Relaxed point defects in Hg2CdTe3 (Cc)

Each is one defect in a periodic cell, named by the atoms that it adds and removes. Nearby atoms may have rearranged, and its site needn't be the most stable one. Unless it was free, the lattice is the bulk crystal's, which may come from another functional.

One interstitial Ne atom (Cd12Hg24NeTe36), relaxed in r2SCAN+rVV10 with the lattice free:
73
Lattice="-9.329 -6.9281 -7.5412 0.0003 -13.8566 -0.0001 13.3127 13.8565 30.1566" pbc="T T T"
Hg -6.593 -10.375 -3.791
Hg -6.704 -14.898 -3.737
Cd -6.682 -5.837 -3.747
Te -3.978 -15.024 -2.829
Te -3.953 -10.409 -2.821
Te -3.969 -5.782 -2.831
Cd -3.984 -15.024 -0.02
Hg -3.972 -10.403 0.009
Hg -3.982 -5.796 -0.019
Hg 0.021 -3.481 0.056
Te -5.305 -12.721 0.947
Te -1.303 -10.406 0.938
Te -5.317 -8.099 0.942
Te -1.317 -5.801 0.948
Te -5.31 -3.478 0.929
Te -1.323 -1.164 0.936
Hg -1.301 -10.406 3.768
Cd -1.344 -5.783 3.764
Hg -1.347 -1.168 3.757
Te -2.655 -12.707 4.705
Te 1.352 -10.39 4.709
Te -2.648 -8.097 4.711
Te 1.312 -5.702 4.736
Te -2.665 -3.478 4.713
Te 1.323 -1.192 4.724
Hg -2.646 -12.718 7.531
Hg 1.351 -10.414 7.523
Cd -2.655 -8.097 7.531
Hg -2.65 -3.485 7.541
Cd 1.351 -1.177 7.544
Hg 1.356 -5.788 7.57
Te 0.012 -8.102 8.464
Te 0.013 -3.475 8.489
Te 0.021 1.131 8.474
Hg 0.043 -8.05 11.286
Cd 4.011 -5.786 11.308
Hg 0.015 -3.468 11.314
Hg 4.014 -1.17 11.309
Cd 0.032 1.133 11.292
Hg 4.002 3.446 11.29
Te 2.682 -3.481 12.249
Te 2.69 -8.093 12.255
Te 2.682 1.14 12.251
Cd 2.671 -8.105 15.077
Hg 2.663 -3.478 15.077
Hg 2.67 1.163 15.08
Te 1.344 -5.796 16.023
Te 5.34 -3.478 16.001
Te 1.342 -1.164 16.014
Te 5.344 1.132 16.02
Te 1.344 3.457 16.023
Te 5.341 5.758 16.008
Hg 5.302 -3.474 18.824
Cd 5.357 1.124 18.836
Hg 5.368 5.802 18.825
Te 8.01 -3.466 19.688
Te 3.999 -5.783 19.788
Te 4.006 -1.159 19.791
Te 8.013 1.15 19.794
Te 4.105 3.458 19.828
Te 8.022 5.775 19.797
Hg 8.016 -3.489 22.467
Hg 4.027 -5.791 22.619
Cd 4.013 -1.167 22.612
Hg 8.001 1.104 22.625
Cd 8.004 5.759 22.618
Te 6.666 -1.188 23.553
Te 6.691 3.443 23.552
Te 6.681 8.06 23.553
Ne 8.004 -3.484 25.445
Cd 10.663 1.127 26.387
Hg 10.665 5.772 26.383
Hg 10.813 10.384 26.437
